Relaxed structures from a DFT study of an adlayer of Cp on Mo/N-terminated β-Mo2N(001)

They can include metastable forms and reference structures, such as a clean host or a free molecule. Learned potentials proposed many of the starting structures, and made any amorphous part.

A slab (C15H15Mo72N36), relaxed in rev-vdW-DF2 with the first 72 atoms held:
138
Lattice="12.0037 0 0 -3.0009 9.0027 0 0 0 27.5" pbc="T T F"
Mo 1.511 1.5 6
Mo 7.512 1.5 6
Mo -1.49 4.501 6
Mo 4.511 4.501 6
Mo 1.51 7.502 6
Mo 7.512 7.502 6
N 0.01 0 6.094
N 6.012 0 6.094
N 3.011 3.001 6.094
N 9.013 3.001 6.094
N 0.01 6.002 6.094
N 6.012 6.002 6.094
Mo 4.511 1.5 6.189
Mo 10.513 1.5 6.189
Mo 1.511 4.501 6.189
Mo 7.512 4.501 6.189
Mo -1.49 7.502 6.189
Mo 4.511 7.502 6.189
Mo 3.011 0 7.997
Mo 9.013 0 7.997
Mo 0.01 3.001 7.997
Mo 6.012 3.001 7.997
Mo 3.011 6.002 7.997
Mo 9.013 6.002 7.997
N 1.511 1.5 8.091
N 7.512 1.5 8.091
N -1.49 4.501 8.091
N 4.511 4.501 8.091
N 1.51 7.502 8.091
N 7.512 7.502 8.091
Mo 0.01 0 8.185
Mo 6.012 0 8.185
Mo 3.011 3.001 8.185
Mo 9.013 3.001 8.185
Mo 0.01 6.002 8.185
Mo 6.012 6.002 8.185
Mo 4.511 1.5 9.993
Mo 10.513 1.5 9.993
Mo 1.511 4.501 9.993
Mo 7.512 4.501 9.993
Mo -1.49 7.502 9.993
Mo 4.511 7.502 9.993
N 3.011 0 10.088
N 9.013 0 10.088
N 0.01 3.001 10.088
N 6.012 3.001 10.088
N 3.011 6.002 10.088
N 9.013 6.002 10.088
Mo 1.511 1.5 10.182
Mo 7.512 1.5 10.182
Mo -1.49 4.501 10.182
Mo 4.511 4.501 10.182
Mo 1.51 7.502 10.182
Mo 7.512 7.502 10.182
Mo 0.01 0 11.99
Mo 6.012 0 11.99
Mo 3.011 3.001 11.99
Mo 9.013 3.001 11.99
Mo 0.01 6.002 11.99
Mo 6.012 6.002 11.99
N 4.511 1.5 12.084
N 10.513 1.5 12.084
N 1.511 4.501 12.084
N 7.512 4.501 12.084
N -1.49 7.502 12.084
N 4.511 7.502 12.084
Mo 3.011 0 12.178
Mo 9.013 0 12.178
Mo 0.01 3.001 12.178
Mo 6.012 3.001 12.178
Mo 3.011 6.002 12.178
Mo 9.013 6.002 12.178
N 6.006 0.007 14.04
N 3.008 2.989 14.032
N 0.015 6.004 14.039
N 6.026 5.992 14.016
N 11.998 0.005 14.055
N 9.015 3.001 14.053
Mo 4.528 4.494 14.112
Mo 1.511 7.513 14.099
Mo 7.524 7.503 14.135
Mo 1.481 1.52 14.168
Mo 7.468 1.496 14.177
Mo 10.559 1.525 14.247
Mo -1.474 4.512 14.153
Mo 1.479 4.453 14.231
Mo 7.501 4.476 14.249
Mo -1.481 7.523 14.239
Mo 4.494 7.501 14.229
Mo 4.547 1.547 14.268
Mo -0.004 2.994 15.975
Mo 9.029 2.952 16.03
Mo 3.027 6.071 15.964
Mo 5.974 6.088 16.032
Mo -0.058 8.949 15.958
Mo 3.062 3.024 16.103
Mo 5.959 3.016 16.05
Mo -0.091 5.957 16.068
Mo 9.081 6.048 16.076
Mo 3.123 8.921 16.131
Mo 5.963 8.956 16.094
N 4.509 4.566 16.191
N 1.441 7.515 16.179
N 7.578 7.527 16.203
Mo -2.829 8.97 16.15
N 7.498 1.538 16.291
N 1.534 1.605 16.291
N 10.49 4.395 16.303
C -1.344 6.744 17.79
C 3.773 7.389 17.763
C 5.255 7.41 17.758
C -1.36 8.221 17.823
H 3.233 6.421 18.01
H 4.103 1.232 18.064
H -0.399 6.19 18.126
H 5.816 6.484 18.095
H -0.409 8.771 18.079
C 4.219 2.306 18.187
C 5.511 2.944 18.386
C 9.419 6.297 18.431
C 5.658 8.657 18.428
H 6.431 2.379 18.523
C -2.579 8.627 18.536
C 3.328 8.576 18.499
C 3.207 3.19 18.651
H 2.166 2.919 18.82
H 9.242 5.286 18.799
H 6.654 8.888 18.793
C 7.486 0.263 18.924
C 8.757 7.443 18.922
H 2.336 8.709 18.932
H 0.246 0.608 18.971
C 5.239 4.168 19.089
C 3.871 4.326 19.231
H 6.006 4.848 19.462
H 7.849 7.405 19.523
H 7.487 1.146 19.561
H 3.369 5.155 19.728

A slab (C15H15Mo72N36), relaxed in rev-vdW-DF2 with the first 72 atoms held:
138
Lattice="12.0037 0 0 -3.0009 9.0027 0 0 0 27.5" pbc="T T F"
Mo 1.511 1.5 6
Mo 7.512 1.5 6
Mo -1.49 4.501 6
Mo 4.511 4.501 6
Mo 1.51 7.502 6
Mo 7.512 7.502 6
N 0.01 0 6.094
N 6.012 0 6.094
N 3.011 3.001 6.094
N 9.013 3.001 6.094
N 0.01 6.002 6.094
N 6.012 6.002 6.094
Mo 4.511 1.5 6.189
Mo 10.513 1.5 6.189
Mo 1.511 4.501 6.189
Mo 7.512 4.501 6.189
Mo -1.49 7.502 6.189
Mo 4.511 7.502 6.189
Mo 3.011 0 7.997
Mo 9.013 0 7.997
Mo 0.01 3.001 7.997
Mo 6.012 3.001 7.997
Mo 3.011 6.002 7.997
Mo 9.013 6.002 7.997
N 1.511 1.5 8.091
N 7.512 1.5 8.091
N -1.49 4.501 8.091
N 4.511 4.501 8.091
N 1.51 7.502 8.091
N 7.512 7.502 8.091
Mo 0.01 0 8.185
Mo 6.012 0 8.185
Mo 3.011 3.001 8.185
Mo 9.013 3.001 8.185
Mo 0.01 6.002 8.185
Mo 6.012 6.002 8.185
Mo 4.511 1.5 9.993
Mo 10.513 1.5 9.993
Mo 1.511 4.501 9.993
Mo 7.512 4.501 9.993
Mo -1.49 7.502 9.993
Mo 4.511 7.502 9.993
N 3.011 0 10.088
N 9.013 0 10.088
N 0.01 3.001 10.088
N 6.012 3.001 10.088
N 3.011 6.002 10.088
N 9.013 6.002 10.088
Mo 1.511 1.5 10.182
Mo 7.512 1.5 10.182
Mo -1.49 4.501 10.182
Mo 4.511 4.501 10.182
Mo 1.51 7.502 10.182
Mo 7.512 7.502 10.182
Mo 0.01 0 11.99
Mo 6.012 0 11.99
Mo 3.011 3.001 11.99
Mo 9.013 3.001 11.99
Mo 0.01 6.002 11.99
Mo 6.012 6.002 11.99
N 4.511 1.5 12.084
N 10.513 1.5 12.084
N 1.511 4.501 12.084
N 7.512 4.501 12.084
N -1.49 7.502 12.084
N 4.511 7.502 12.084
Mo 3.011 0 12.178
Mo 9.013 0 12.178
Mo 0.01 3.001 12.178
Mo 6.012 3.001 12.178
Mo 3.011 6.002 12.178
Mo 9.013 6.002 12.178
N 0.012 0.008 14.038
Mo 1.504 1.519 14.031
N 2.997 3.01 14.044
N 8.996 3.004 14.047
N -0.003 6 14.029
N 3.021 8.986 14.015
Mo 7.498 1.507 14.131
N 6.002 5.995 14.062
Mo 1.528 7.478 14.108
Mo 4.51 1.509 14.229
Mo -1.508 4.543 14.158
Mo 4.476 4.478 14.201
Mo 7.535 4.537 14.242
Mo 7.532 7.517 14.163
Mo 10.537 1.506 14.257
Mo 1.54 4.533 14.273
Mo -1.537 7.47 14.266
Mo 4.509 7.493 14.254
Mo 3.05 0.069 15.94
Mo 5.969 0.07 16.032
Mo 9.097 0.059 16.049
Mo -0.067 2.904 15.969
Mo 8.985 5.944 15.99
Mo 6.014 5.984 16.04
N 1.472 1.501 16.09
Mo 3.154 2.93 16.133
Mo 5.975 2.943 16.11
Mo 9.071 3.007 16.078
Mo 0.039 5.983 16.111
Mo 2.943 6.013 16.067
Mo 8.964 8.916 16.106
N 7.556 1.506 16.213
N 1.49 7.545 16.185
N -1.477 4.545 16.296
N 4.513 4.553 16.321
N 7.499 7.4 16.298
C 3.774 1.38 17.768
C 5.253 1.356 17.766
C 9.87 1.935 17.909
H 3.208 0.424 17.998
C -0.668 2.152 18.05
H 1.186 4.179 18.017
H 5.785 0.403 18.082
C 9.551 0.532 18.243
C 1.255 5.253 18.154
H 9.165 2.742 18.27
C -0.132 0.825 18.417
C 2.51 5.945 18.4
C 3.369 2.582 18.502
C 5.704 2.566 18.463
H 3.447 5.414 18.569
C 0.185 6.09 18.591
C 7.828 8.919 18.554
H 0.892 0.635 18.741
H -0.358 3.014 18.664
H 8.641 0.248 18.782
H -0.834 5.747 18.774
H 6.706 2.72 18.864
H 2.385 2.753 18.938
C 4.553 3.227 18.94
H 7.941 7.888 18.893
C 2.16 7.148 19.112
C 0.785 7.245 19.21
H 2.882 7.853 19.524
H 4.578 4.114 19.574
H 0.233 8.045 19.704

A slab (C15H15Mo72N36), relaxed in rev-vdW-DF2 with the first 72 atoms held:
138
Lattice="12.0037 0 0 -3.0009 9.0027 0 0 0 27.5" pbc="T T F"
Mo 1.511 1.5 6
Mo 7.512 1.5 6
Mo -1.49 4.501 6
Mo 4.511 4.501 6
Mo 1.51 7.502 6
Mo 7.512 7.502 6
N 0.01 0 6.094
N 6.012 0 6.094
N 3.011 3.001 6.094
N 9.013 3.001 6.094
N 0.01 6.002 6.094
N 6.012 6.002 6.094
Mo 4.511 1.5 6.189
Mo 10.513 1.5 6.189
Mo 1.511 4.501 6.189
Mo 7.512 4.501 6.189
Mo -1.49 7.502 6.189
Mo 4.511 7.502 6.189
Mo 3.011 0 7.997
Mo 9.013 0 7.997
Mo 0.01 3.001 7.997
Mo 6.012 3.001 7.997
Mo 3.011 6.002 7.997
Mo 9.013 6.002 7.997
N 1.511 1.5 8.091
N 7.512 1.5 8.091
N -1.49 4.501 8.091
N 4.511 4.501 8.091
N 1.51 7.502 8.091
N 7.512 7.502 8.091
Mo 0.01 0 8.185
Mo 6.012 0 8.185
Mo 3.011 3.001 8.185
Mo 9.013 3.001 8.185
Mo 0.01 6.002 8.185
Mo 6.012 6.002 8.185
Mo 4.511 1.5 9.993
Mo 10.513 1.5 9.993
Mo 1.511 4.501 9.993
Mo 7.512 4.501 9.993
Mo -1.49 7.502 9.993
Mo 4.511 7.502 9.993
N 3.011 0 10.088
N 9.013 0 10.088
N 0.01 3.001 10.088
N 6.012 3.001 10.088
N 3.011 6.002 10.088
N 9.013 6.002 10.088
Mo 1.511 1.5 10.182
Mo 7.512 1.5 10.182
Mo -1.49 4.501 10.182
Mo 4.511 4.501 10.182
Mo 1.51 7.502 10.182
Mo 7.512 7.502 10.182
Mo 0.01 0 11.99
Mo 6.012 0 11.99
Mo 3.011 3.001 11.99
Mo 9.013 3.001 11.99
Mo 0.01 6.002 11.99
Mo 6.012 6.002 11.99
N 4.511 1.5 12.084
N 10.513 1.5 12.084
N 1.511 4.501 12.084
N 7.512 4.501 12.084
N -1.49 7.502 12.084
N 4.511 7.502 12.084
Mo 3.011 0 12.178
Mo 9.013 0 12.178
Mo 0.01 3.001 12.178
Mo 6.012 3.001 12.178
Mo 3.011 6.002 12.178
Mo 9.013 6.002 12.178
Mo 1.509 1.496 14.023
N 3.002 2.994 14.045
N 8.996 3.014 14.01
N 0.021 6.005 14.033
N -2.98 8.994 14.047
N 3.031 8.995 14.044
Mo 7.516 1.507 14.119
Mo 10.485 4.53 14.107
N 6.014 6.006 14.066
Mo 4.489 1.491 14.237
Mo 10.53 1.505 14.226
Mo 4.483 4.479 14.179
Mo 7.527 4.525 14.247
Mo 1.529 7.473 14.182
Mo 7.551 7.517 14.205
Mo 1.558 4.538 14.264
Mo -1.531 7.464 14.27
Mo 4.473 7.462 14.252
Mo 3.062 0.09 15.949
Mo -0.043 2.929 15.936
Mo 9.074 2.934 16.027
Mo 3.037 6.047 15.994
Mo 6.008 6.007 16.043
Mo 5.925 0.024 16.067
Mo 9.056 0.051 16.111
Mo 11.856 0.055 16.137
N 1.515 1.499 16.083
Mo 5.952 2.947 16.089
Mo 3.148 2.988 16.13
Mo -0.014 6.037 16.113
Mo 9.08 5.988 16.069
N 7.495 1.495 16.191
N -1.462 4.476 16.186
N 4.517 4.588 16.31
N 7.502 7.434 16.327
N 1.494 7.481 16.324
C 5.217 1.349 17.825
C 3.742 1.386 17.819
C 9.775 1.645 17.757
C 11.253 1.613 17.76
H -0.18 2.566 17.992
H 3.164 0.456 18.079
H 9.245 2.6 18.076
H -1.074 7.809 18.075
H 5.754 0.413 18.178
C -1.168 6.733 18.185
C 5.668 2.615 18.42
C 9.556 6.074 18.405
C 9.318 0.434 18.452
C 11.655 0.412 18.499
C 3.331 2.636 18.47
C -0.13 5.864 18.627
H 8.634 6.629 18.571
H 8.315 0.28 18.849
H 6.666 2.799 18.819
C 4.512 3.324 18.832
H 0.902 6.167 18.804
H 0.631 0.244 18.947
H 2.341 2.851 18.872
C 7.466 8.774 18.934
C 9.865 4.853 19.103
C -0.767 4.716 19.217
H 4.529 4.294 19.329
H 9.119 4.163 19.497
H 7.434 7.886 19.564
H -0.245 3.894 19.706

A slab (C15H15Mo72N36), relaxed in rev-vdW-DF2 with the first 72 atoms held:
138
Lattice="12.0037 0 0 -3.0009 9.0027 0 0 0 27.5" pbc="T T F"
Mo 1.511 1.5 6
Mo 7.512 1.5 6
Mo -1.49 4.501 6
Mo 4.511 4.501 6
Mo 1.51 7.502 6
Mo 7.512 7.502 6
N 0.01 0 6.094
N 6.012 0 6.094
N 3.011 3.001 6.094
N 9.013 3.001 6.094
N 0.01 6.002 6.094
N 6.012 6.002 6.094
Mo 4.511 1.5 6.189
Mo 10.513 1.5 6.189
Mo 1.511 4.501 6.189
Mo 7.512 4.501 6.189
Mo -1.49 7.502 6.189
Mo 4.511 7.502 6.189
Mo 3.011 0 7.997
Mo 9.013 0 7.997
Mo 0.01 3.001 7.997
Mo 6.012 3.001 7.997
Mo 3.011 6.002 7.997
Mo 9.013 6.002 7.997
N 1.511 1.5 8.091
N 7.512 1.5 8.091
N -1.49 4.501 8.091
N 4.511 4.501 8.091
N 1.51 7.502 8.091
N 7.512 7.502 8.091
Mo 0.01 0 8.185
Mo 6.012 0 8.185
Mo 3.011 3.001 8.185
Mo 9.013 3.001 8.185
Mo 0.01 6.002 8.185
Mo 6.012 6.002 8.185
Mo 4.511 1.5 9.993
Mo 10.513 1.5 9.993
Mo 1.511 4.501 9.993
Mo 7.512 4.501 9.993
Mo -1.49 7.502 9.993
Mo 4.511 7.502 9.993
N 3.011 0 10.088
N 9.013 0 10.088
N 0.01 3.001 10.088
N 6.012 3.001 10.088
N 3.011 6.002 10.088
N 9.013 6.002 10.088
Mo 1.511 1.5 10.182
Mo 7.512 1.5 10.182
Mo -1.49 4.501 10.182
Mo 4.511 4.501 10.182
Mo 1.51 7.502 10.182
Mo 7.512 7.502 10.182
Mo 0.01 0 11.99
Mo 6.012 0 11.99
Mo 3.011 3.001 11.99
Mo 9.013 3.001 11.99
Mo 0.01 6.002 11.99
Mo 6.012 6.002 11.99
N 4.511 1.5 12.084
N 10.513 1.5 12.084
N 1.511 4.501 12.084
N 7.512 4.501 12.084
N -1.49 7.502 12.084
N 4.511 7.502 12.084
Mo 3.011 0 12.178
Mo 9.013 0 12.178
Mo 0.01 3.001 12.178
Mo 6.012 3.001 12.178
Mo 3.011 6.002 12.178
Mo 9.013 6.002 12.178
N 5.998 0.009 14.044
N 11.997 0.002 14.048
N 2.998 2.998 14.028
N 0.012 6.01 14.038
N 6.022 5.985 14.015
Mo 1.505 7.521 14.031
N 9.004 2.994 14.062
Mo 4.53 4.477 14.108
Mo 7.498 7.508 14.131
Mo 1.493 1.541 14.159
Mo 7.478 1.478 14.201
Mo 10.536 1.537 14.241
Mo -1.468 4.515 14.162
Mo 4.509 7.511 14.229
Mo 4.541 1.532 14.274
Mo 1.464 4.469 14.266
Mo 7.51 4.492 14.254
Mo -1.466 7.508 14.257
Mo 3.049 6.071 15.941
Mo -0.017 2.942 15.99
Mo 9.016 2.984 16.04
Mo 5.97 6.073 16.032
Mo 9.095 6.06 16.047
Mo -0.066 8.906 15.97
Mo 0.069 0.009 16.079
Mo 3.042 2.985 16.111
Mo 5.947 3.013 16.066
Mo -0.039 5.917 16.106
N 1.473 7.502 16.09
Mo 3.155 8.933 16.133
Mo 5.975 8.946 16.11
N 4.493 4.545 16.185
N 7.557 7.51 16.214
N 1.526 1.546 16.296
N 7.516 1.552 16.321
N 10.5 4.4 16.298
C 3.774 7.384 17.768
C 5.252 7.36 17.766
C -2.126 7.951 17.909
H 4.207 1.181 18.01
H 3.209 6.427 17.998
H 5.785 6.407 18.081
C -0.658 8.159 18.054
C 4.269 2.255 18.151
C 9.548 6.549 18.239
H -2.824 8.763 18.272
C 5.521 2.951 18.399
C -0.133 6.827 18.421
C 3.368 8.585 18.503
C 5.703 8.569 18.463
H 6.46 2.425 18.569
C 3.195 3.088 18.584
C -1.182 5.924 18.554
H 2.656 0.014 18.672
H 0.888 6.631 18.749
H 2.179 2.739 18.771
H 8.635 6.271 18.775
C 7.553 0.227 18.941
H -1.077 4.893 18.892
H 6.706 8.723 18.861
H 2.383 8.755 18.937
C 5.165 4.153 19.11
C 3.79 4.246 19.204
H 5.884 4.86 19.524
H 7.578 1.113 19.575
H 3.234 5.044 19.696

A slab (C20H20Mo72N36), relaxed in rev-vdW-DF2 with the first 72 atoms held:
148
Lattice="12.0037 0 0 -3.0009 9.0027 0 0 0 27.5" pbc="T T F"
Mo 1.511 1.5 6
Mo 7.512 1.5 6
Mo -1.49 4.501 6
Mo 4.511 4.501 6
Mo 1.51 7.502 6
Mo 7.512 7.502 6
N 0.01 0 6.094
N 6.012 0 6.094
N 3.011 3.001 6.094
N 9.013 3.001 6.094
N 0.01 6.002 6.094
N 6.012 6.002 6.094
Mo 4.511 1.5 6.189
Mo 10.513 1.5 6.189
Mo 1.511 4.501 6.189
Mo 7.512 4.501 6.189
Mo -1.49 7.502 6.189
Mo 4.511 7.502 6.189
Mo 3.011 0 7.997
Mo 9.013 0 7.997
Mo 0.01 3.001 7.997
Mo 6.012 3.001 7.997
Mo 3.011 6.002 7.997
Mo 9.013 6.002 7.997
N 1.511 1.5 8.091
N 7.512 1.5 8.091
N -1.49 4.501 8.091
N 4.511 4.501 8.091
N 1.51 7.502 8.091
N 7.512 7.502 8.091
Mo 0.01 0 8.185
Mo 6.012 0 8.185
Mo 3.011 3.001 8.185
Mo 9.013 3.001 8.185
Mo 0.01 6.002 8.185
Mo 6.012 6.002 8.185
Mo 4.511 1.5 9.993
Mo 10.513 1.5 9.993
Mo 1.511 4.501 9.993
Mo 7.512 4.501 9.993
Mo -1.49 7.502 9.993
Mo 4.511 7.502 9.993
N 3.011 0 10.088
N 9.013 0 10.088
N 0.01 3.001 10.088
N 6.012 3.001 10.088
N 3.011 6.002 10.088
N 9.013 6.002 10.088
Mo 1.511 1.5 10.182
Mo 7.512 1.5 10.182
Mo -1.49 4.501 10.182
Mo 4.511 4.501 10.182
Mo 1.51 7.502 10.182
Mo 7.512 7.502 10.182
Mo 0.01 0 11.99
Mo 6.012 0 11.99
Mo 3.011 3.001 11.99
Mo 9.013 3.001 11.99
Mo 0.01 6.002 11.99
Mo 6.012 6.002 11.99
N 4.511 1.5 12.084
N 10.513 1.5 12.084
N 1.511 4.501 12.084
N 7.512 4.501 12.084
N -1.49 7.502 12.084
N 4.511 7.502 12.084
Mo 3.011 0 12.178
Mo 9.013 0 12.178
Mo 0.01 3.001 12.178
Mo 6.012 3.001 12.178
Mo 3.011 6.002 12.178
Mo 9.013 6.002 12.178
N 3.001 3.012 14.043
N 9.002 3.012 14.043
N 0.008 5.98 14.045
N 6.01 5.98 14.045
N -2.975 8.996 14.01
N 3.027 8.996 14.01
Mo 1.506 1.519 14.077
Mo 7.508 1.519 14.077
Mo 1.529 7.488 14.115
Mo 7.531 7.488 14.116
Mo 4.5 1.502 14.228
Mo 10.501 1.501 14.228
Mo 4.489 4.51 14.22
Mo 10.49 4.51 14.22
Mo -1.498 7.46 14.237
Mo 4.504 7.46 14.237
Mo 1.542 4.525 14.286
Mo 7.544 4.525 14.285
Mo 3.046 0.063 15.949
Mo 9.048 0.063 15.949
Mo 5.964 0.038 16.02
Mo 11.966 0.038 16.02
N 1.518 1.521 16.142
N 7.519 1.521 16.142
Mo -0.052 2.921 16.066
Mo 3.16 2.935 16.135
Mo 5.949 2.922 16.066
Mo 9.163 2.935 16.135
Mo 0.078 6.006 16.12
Mo 2.954 6 16.057
Mo 6.081 6.005 16.12
Mo 8.955 5.999 16.059
N 1.506 7.541 16.197
N 7.507 7.541 16.197
N -1.467 4.572 16.317
N 4.535 4.571 16.316
C 5.229 1.275 17.751
C 11.231 1.274 17.751
C 3.756 1.359 17.762
C 9.758 1.358 17.763
H 3.142 0.435 18.003
H 9.145 0.434 18.003
H 5.725 0.313 18.089
H 11.727 0.312 18.09
H 0.976 4.371 18.109
H 7.012 4.355 18.098
C 1.207 5.422 18.23
C 7.226 5.409 18.221
C -0.277 2.473 18.424
C 5.725 2.473 18.425
C 2.564 5.926 18.387
C 8.574 5.933 18.391
C 3.404 2.587 18.486
C 9.406 2.586 18.486
H 3.408 5.25 18.513
H 9.427 5.269 18.523
C 0.312 6.396 18.744
C 6.311 6.371 18.724
H 0.713 2.538 18.865
H 6.714 2.537 18.867
H 2.445 2.814 18.942
H 8.447 2.813 18.943
C 4.612 3.182 18.918
C 10.614 3.183 18.916
H 5.244 6.22 18.88
H -0.757 6.267 18.9
C 2.443 7.16 19.112
C 8.427 7.165 19.115
C 7.08 7.438 19.292
C 1.101 7.453 19.302
H 3.286 7.751 19.475
H 9.257 7.767 19.489
H -1.319 4.063 19.555
H 4.682 4.061 19.558
H 0.707 8.329 19.817
H 6.667 8.307 19.805

A slab (C20H20Mo72N36), relaxed in rev-vdW-DF2 with the first 72 atoms held:
148
Lattice="12.0037 0 0 -3.0009 9.0027 0 0 0 27.5" pbc="T T F"
Mo 1.511 1.5 6
Mo 7.512 1.5 6
Mo -1.49 4.501 6
Mo 4.511 4.501 6
Mo 1.51 7.502 6
Mo 7.512 7.502 6
N 0.01 0 6.094
N 6.012 0 6.094
N 3.011 3.001 6.094
N 9.013 3.001 6.094
N 0.01 6.002 6.094
N 6.012 6.002 6.094
Mo 4.511 1.5 6.189
Mo 10.513 1.5 6.189
Mo 1.511 4.501 6.189
Mo 7.512 4.501 6.189
Mo -1.49 7.502 6.189
Mo 4.511 7.502 6.189
Mo 3.011 0 7.997
Mo 9.013 0 7.997
Mo 0.01 3.001 7.997
Mo 6.012 3.001 7.997
Mo 3.011 6.002 7.997
Mo 9.013 6.002 7.997
N 1.511 1.5 8.091
N 7.512 1.5 8.091
N -1.49 4.501 8.091
N 4.511 4.501 8.091
N 1.51 7.502 8.091
N 7.512 7.502 8.091
Mo 0.01 0 8.185
Mo 6.012 0 8.185
Mo 3.011 3.001 8.185
Mo 9.013 3.001 8.185
Mo 0.01 6.002 8.185
Mo 6.012 6.002 8.185
Mo 4.511 1.5 9.993
Mo 10.513 1.5 9.993
Mo 1.511 4.501 9.993
Mo 7.512 4.501 9.993
Mo -1.49 7.502 9.993
Mo 4.511 7.502 9.993
N 3.011 0 10.088
N 9.013 0 10.088
N 0.01 3.001 10.088
N 6.012 3.001 10.088
N 3.011 6.002 10.088
N 9.013 6.002 10.088
Mo 1.511 1.5 10.182
Mo 7.512 1.5 10.182
Mo -1.49 4.501 10.182
Mo 4.511 4.501 10.182
Mo 1.51 7.502 10.182
Mo 7.512 7.502 10.182
Mo 0.01 0 11.99
Mo 6.012 0 11.99
Mo 3.011 3.001 11.99
Mo 9.013 3.001 11.99
Mo 0.01 6.002 11.99
Mo 6.012 6.002 11.99
N 4.511 1.5 12.084
N 10.513 1.5 12.084
N 1.511 4.501 12.084
N 7.512 4.501 12.084
N -1.49 7.502 12.084
N 4.511 7.502 12.084
Mo 3.011 0 12.178
Mo 9.013 0 12.178
Mo 0.01 3.001 12.178
Mo 6.012 3.001 12.178
Mo 3.011 6.002 12.178
Mo 9.013 6.002 12.178
N 3 3.013 14.043
N 9.002 3.013 14.043
N 0.008 5.981 14.045
N 6.009 5.981 14.046
N -2.975 8.996 14.01
N 3.027 8.996 14.011
Mo 1.506 1.519 14.074
Mo 7.508 1.52 14.078
Mo 1.528 7.489 14.117
Mo 7.53 7.49 14.118
Mo 4.498 1.5 14.227
Mo 10.501 1.501 14.227
Mo 4.488 4.509 14.222
Mo 10.491 4.509 14.22
Mo -1.498 7.46 14.237
Mo 4.503 7.459 14.237
Mo 1.542 4.525 14.287
Mo 7.544 4.525 14.286
Mo 3.045 0.064 15.948
Mo 9.046 0.061 15.949
Mo 5.964 0.037 16.02
Mo 11.965 0.036 16.019
N 1.517 1.521 16.139
N 7.518 1.521 16.143
Mo -0.054 2.921 16.066
Mo 3.161 2.936 16.135
Mo 5.948 2.921 16.067
Mo 9.16 2.934 16.135
Mo 0.077 6.006 16.119
Mo 2.953 6 16.058
Mo 6.079 6.006 16.12
Mo 8.956 5.999 16.057
N 1.504 7.541 16.199
N 7.506 7.54 16.2
N -1.468 4.571 16.317
N 4.535 4.573 16.319
C 5.229 1.275 17.751
C 11.232 1.276 17.75
C 3.755 1.358 17.761
C 9.759 1.357 17.761
H 3.144 0.432 18
H 9.147 0.431 18.002
H 5.726 0.314 18.09
H 11.731 0.315 18.088
H 0.979 4.368 18.105
H 6.976 4.371 18.108
C 1.205 5.42 18.228
C 7.206 5.422 18.231
C -0.279 2.475 18.425
C 5.722 2.475 18.426
C 2.561 5.927 18.39
C 8.564 5.925 18.387
C 3.401 2.586 18.483
C 9.404 2.584 18.484
H 9.408 5.247 18.509
H 3.407 5.254 18.514
C 0.306 6.39 18.743
C 6.313 6.395 18.751
H 0.71 2.542 18.867
H 6.711 2.543 18.868
H 2.441 2.81 18.939
H 8.444 2.808 18.94
C 4.608 3.184 18.915
C 10.611 3.183 18.916
H -0.764 6.256 18.895
H 5.243 6.267 18.904
C 2.434 7.159 19.116
C 8.445 7.158 19.113
C 1.089 7.449 19.304
C 7.102 7.451 19.308
H 9.288 7.749 19.474
H 3.273 7.752 19.483
H -1.324 4.064 19.553
H 4.676 4.066 19.551
H 0.692 8.322 19.822
H 6.711 8.327 19.826
